Relaxed structures: Pbam Ca2SnO4(111) on P42/mnm GeO2(101)

1 cell of Ca2SnO4(111) on 3 of GeO2(101), with [10-1] along [1-1-1]; the film is strained by +3.7% and +0.3% in the plane and −1.4% along its normal. The learned potential PET-MAD placed the film on the substrate, for up to three pairs of terminations. DFT then relaxed up to 6 Å on each side of the interface, with the rest of the substrate held and the rest of the film rigid, and the same atoms of each slab alone.

The interface (28 Ca, 48 Ge, 152 O and 14 Sn atoms), relaxed in r2SCAN+rVV10:
242
Lattice="4.3996 5.2558 0 -8.7991 5.2558 0 0 0 51.2" pbc="T T F"
O 0.731 1.678 6.87
O -2.934 4.305 6.871
O 1.466 4.305 6.871
O -3.669 6.933 6.87
O 0.731 6.933 6.87
O -2.934 9.561 6.871
Ge -2.585 2.829 7.742
Ge 1.815 2.829 7.742
Ge -8.42 5.458 7.743
Ge -4.02 5.458 7.743
Ge 0.379 5.458 7.743
Ge -2.585 8.085 7.742
O -1.423 1.628 8.426
O -5.18 4.257 8.431
O -0.781 4.257 8.431
O -5.823 6.884 8.426
O -1.423 6.884 8.426
O -5.18 9.513 8.431
O -3.122 3.014 9.467
O 1.278 3.014 9.467
O -7.878 5.643 9.467
O -3.478 5.643 9.467
O 0.921 5.643 9.467
O -3.122 8.269 9.467
Ge -2.156 1.548 10.155
Ge -4.444 4.176 10.157
Ge -0.044 4.176 10.157
Ge -6.556 6.803 10.155
Ge -2.156 6.803 10.155
Ge -4.444 9.431 10.157
O -0.88 2.686 10.906
O -5.72 5.314 10.905
O -1.32 5.314 10.905
O 3.079 5.314 10.905
O -5.28 7.942 10.906
O -0.88 7.942 10.906
O -3.547 4.1 11.825
O 0.853 4.1 11.825
O -7.451 6.729 11.825
O -3.052 6.729 11.825
O 1.348 6.729 11.825
O -3.547 9.356 11.825
Ge 0 2.609 12.566
Ge -6.599 5.237 12.566
Ge -2.2 5.237 12.566
Ge 2.2 5.237 12.566
Ge -4.4 7.865 12.566
Ge 0 7.865 12.566
O -0.856 1.106 13.301
O -5.744 3.734 13.301
O -1.344 3.734 13.301
O 3.055 3.734 13.301
O -5.255 6.362 13.301
O -0.856 6.362 13.301
O -3.544 2.539 14.238
O 0.856 2.539 14.238
O -7.455 5.167 14.238
O -3.056 5.167 14.238
O 1.344 5.167 14.238
O -3.544 7.795 14.238
Ge 0 1.036 14.973
Ge -2.2 3.664 14.973
Ge 2.2 3.664 14.973
Ge -4.4 6.292 14.973
Ge 0 6.292 14.973
Ge -2.2 8.92 14.973
O -1.344 2.161 15.708
O -5.255 4.789 15.708
O -0.856 4.789 15.708
O 3.544 4.789 15.708
O -5.744 7.417 15.708
O -1.344 7.417 15.708
O -3.055 3.594 16.644
O 1.344 3.594 16.644
O -7.943 6.222 16.644
O -3.544 6.222 16.644
O 0.856 6.222 16.644
O -3.055 8.85 16.644
Ge -2.2 2.091 17.38
Ge -4.4 4.719 17.38
Ge 0 4.719 17.38
Ge -6.599 7.347 17.38
Ge -2.2 7.347 17.38
Ge -4.4 9.975 17.38
O -5.255 3.216 18.115
O -0.856 3.216 18.115
O -5.744 5.844 18.115
O -1.344 5.844 18.115
O 3.056 5.844 18.115
O -5.255 8.472 18.115
O -3.055 2.021 19.051
O 1.344 2.021 19.051
O -3.544 4.649 19.051
O 0.856 4.649 19.051
O -3.056 7.277 19.051
O -3.544 9.905 19.051
Ge -4.4 3.146 19.787
Ge 0 3.146 19.787
Ge -6.599 5.774 19.787
Ge -2.2 5.774 19.787
Ge 2.2 5.774 19.787
Ge -4.4 8.402 19.787
O -0.839 1.655 20.539
O -5.758 4.251 20.505
O -1.347 4.267 20.522
O 3.049 4.263 20.514
O -5.247 6.915 20.535
O -0.843 6.907 20.527
O -7.45 5.693 21.444
O -3.532 3.088 21.456
O 0.872 3.079 21.469
O -3.055 5.701 21.452
O 1.344 5.708 21.451
O -3.537 8.345 21.465
Ge 0.047 1.592 22.213
Ge -6.617 4.169 22.186
Ge -2.207 4.178 22.195
Ge 2.196 4.192 22.203
Ge -4.369 6.877 22.201
Ge 0.03 6.863 22.185
O -5.257 5.325 22.771
O -0.869 5.34 22.84
O 3.578 5.299 22.83
O -1.296 2.724 22.969
O -5.705 7.992 22.997
O -1.299 7.973 22.966
O 0.912 6.742 23.848
O 0.928 1.456 23.879
O -3.04 4.11 23.903
O 1.374 4.182 23.912
O -3.476 6.691 23.875
O -2.98 9.369 23.928
Ge -4.542 5.13 24.36
Ge -0.095 5.204 24.433
Ge 4.344 5.198 24.468
Ge -2.122 2.51 24.684
Ge -2.101 7.805 24.73
Ge -6.479 7.855 24.772
O -1.227 1.056 25.264
O -5.613 6.324 25.29
O -5.138 3.806 25.407
O -0.855 3.85 25.391
O -1.064 6.38 25.396
O -5.061 9.093 25.466
O 1.464 2.968 26.265
O -2.733 2.58 26.452
O -2.791 7.663 26.461
Ca 2.164 5.045 26.939
Ca -4.526 5.636 27.105
Ca -0.449 7.693 27.34
Sn -1.342 3.856 27.391
O -0.151 0.174 27.749
Sn -3.759 8.903 27.717
O -6.257 4.595 28.045
O -0.14 5.4 28.058
Ca -7.258 7.04 28.076
O -2.956 4.588 28.286
O -4.942 7.364 28.256
O -0.674 2.856 29.047
O 2.109 4.067 29.162
Ca -2.619 6.458 29.582
O -3.468 8.664 29.817
Ca -0.764 0.541 29.867
O -0.757 7.968 29.852
Sn 0.426 4.592 30.049
Sn -6.18 4.51 30.133
Ca -2.972 3.353 30.32
O -7.22 6.277 30.27
Ca -5.523 7.908 30.634
O -4.382 5.53 30.684
O -1.319 5.084 30.919
O 1.478 6.257 30.932
O 1.018 3.635 31.927
O 3.846 4.745 31.874
Ca -0.795 7.177 32.099
O -6.275 4.22 32.191
Ca 0.997 1.264 32.459
O -3.476 3.553 32.614
Sn -4.49 5.311 32.765
Sn 2.109 5.311 32.766
O -5.503 7.069 32.915
Ca -1.18 4.102 33.069
O -2.705 6.401 33.338
Ca -3.784 8.7 33.43
O -1.199 1.731 33.604
O 0.372 5.88 33.656
O 2.705 4.4 34.614
O -7.665 5.51 34.561
Ca -3.508 2.687 34.786
O -4.588 4.986 34.878
Ca -6.115 7.285 35.146
O -1.789 4.318 35.301
Sn -0.603 0.82 35.453
Sn -2.803 6.076 35.452
O -3.815 7.834 35.602
Ca 0.508 4.867 35.757
O -1.018 7.166 36.025
Ca -6.496 4.209 36.117
O 0.489 2.496 36.291
O 2.059 6.645 36.343
O -5.978 6.275 37.248
O -4.407 10.421 37.301
Ca -1.82 3.452 37.473
O -2.9 5.751 37.565
Ca -4.428 8.051 37.833
O -0.102 5.083 37.988
Sn 1.084 1.586 38.141
Sn -1.115 6.841 38.139
O -2.128 8.6 38.289
Ca 2.195 5.632 38.444
O -3.73 2.676 38.713
Ca -4.809 4.975 38.804
O -0.654 2.155 39.03
O 2.176 3.262 38.978
O -7.083 5.917 39.948
O -4.266 7.045 39.88
Ca -0.066 4.234 40.196
O -1.222 6.563 40.268
Ca -2.705 8.827 40.512
O 1.593 5.893 40.728
Sn -3.85 2.372 40.811
Sn -6.004 7.592 40.793
O -4.865 4.132 40.985
Ca -0.441 1.145 41.113
O -2.095 3.543 41.215
Ca -3.18 5.816 41.467
O -4.908 9.335 41.476
O 1.088 2.891 41.709
O -5.252 6.749 42.553
O -2.551 7.747 42.763
Ca 1.701 5.057 42.989
O 0.492 7.441 42.995
Sn -2.008 3.27 43.245
Ca -5.382 4.477 43.206
O -1.105 1.519 43.344
Sn -4.305 8.643 43.336
O -3.102 4.891 43.712
O -0.347 4.352 43.765
O -7.508 4.945 43.83
Ca 1.19 1.964 43.854
Ca -1.305 6.329 44.012
O 2.811 3.557 44.325

The strained slab of Pbam Ca2SnO4(111) alone (28 Ca, 56 O and 14 Sn atoms), relaxed in r2SCAN+rVV10:
98
Lattice="4.3996 5.2558 0 -8.7991 5.2558 0 0 0 32" pbc="T T F"
O 0.366 3.339 7.123
Ca -4.314 5.822 7.448
Ca 1.998 4.926 7.612
O -2.493 1.944 7.658
O -2.519 7.263 7.747
O -5.263 7.803 7.684
O -0.108 0.117 8.102
Sn -1.304 3.513 8.125
Sn -3.603 8.885 8.205
Ca -0.234 7.666 8.252
Ca 1.481 1.845 8.472
O -6.111 4.716 8.46
O -3.061 4.403 8.678
O -0.367 5.4 8.901
O 2.094 4.005 9.742
O -0.703 2.819 9.973
Ca -2.439 6.335 9.983
O -3.527 8.612 10.229
Ca -0.774 0.497 10.333
O -0.754 8.02 10.466
Sn -6.168 4.527 10.643
Sn 0.39 4.563 10.664
O -7.209 6.262 10.723
Ca -2.917 3.326 10.94
O -4.397 5.588 11.178
Ca -5.552 7.926 11.264
O 1.469 6.236 11.499
O -1.353 5.109 11.567
O 3.837 4.748 12.421
O 1.009 3.638 12.475
Ca -0.804 7.18 12.647
O -6.284 4.223 12.739
Ca 0.988 1.267 13.007
O -3.485 3.555 13.162
Sn -4.499 5.313 13.313
Sn 2.1 5.314 13.314
O -5.512 7.072 13.463
Ca -1.189 4.105 13.617
O -2.714 6.404 13.886
Ca -3.793 8.703 13.978
O -1.208 1.734 14.152
O 0.362 5.883 14.204
O -7.675 5.513 15.109
O 2.696 4.403 15.162
Ca -3.517 2.69 15.334
O -4.597 4.989 15.426
Ca -6.124 7.288 15.694
O -1.798 4.321 15.849
Sn -0.612 0.823 16.001
Sn -2.812 6.079 16
O -3.825 7.837 16.15
Ca 0.498 4.87 16.305
O -1.027 7.169 16.573
Ca -6.505 4.212 16.665
O 0.479 2.499 16.839
O 2.05 6.648 16.891
O -5.987 6.278 17.796
O -4.416 10.424 17.849
Ca -1.83 3.455 18.021
O -2.91 5.754 18.113
Ca -4.437 8.053 18.381
O -0.111 5.086 18.536
Sn 1.075 1.588 18.689
Sn -1.125 6.844 18.687
O -2.138 8.602 18.837
Ca 2.186 5.635 18.992
O -3.739 2.679 19.261
Ca -4.818 4.977 19.352
O 2.167 3.264 19.526
O -0.663 2.158 19.578
O -4.275 7.048 20.428
O -7.093 5.919 20.496
Ca -0.075 4.237 20.744
O -1.231 6.566 20.816
Ca -2.714 8.829 21.06
O 1.584 5.896 21.276
Sn -6.013 7.595 21.341
Sn -3.859 2.374 21.359
O -4.874 4.134 21.533
Ca -0.45 1.148 21.661
O -2.104 3.546 21.763
Ca -3.189 5.819 22.015
O -4.917 9.338 22.024
O 1.079 2.894 22.257
O -5.261 6.752 23.101
O -2.56 7.75 23.311
Ca 1.692 5.06 23.537
O 0.483 7.444 23.543
Sn -2.017 3.273 23.793
Ca -5.391 4.48 23.754
O -1.115 1.522 23.892
Sn -4.314 8.646 23.884
O -0.356 4.355 24.313
O -3.111 4.894 24.26
Ca 1.181 1.967 24.402
O -7.517 4.947 24.378
Ca -1.315 6.332 24.56
O 2.802 3.56 24.873
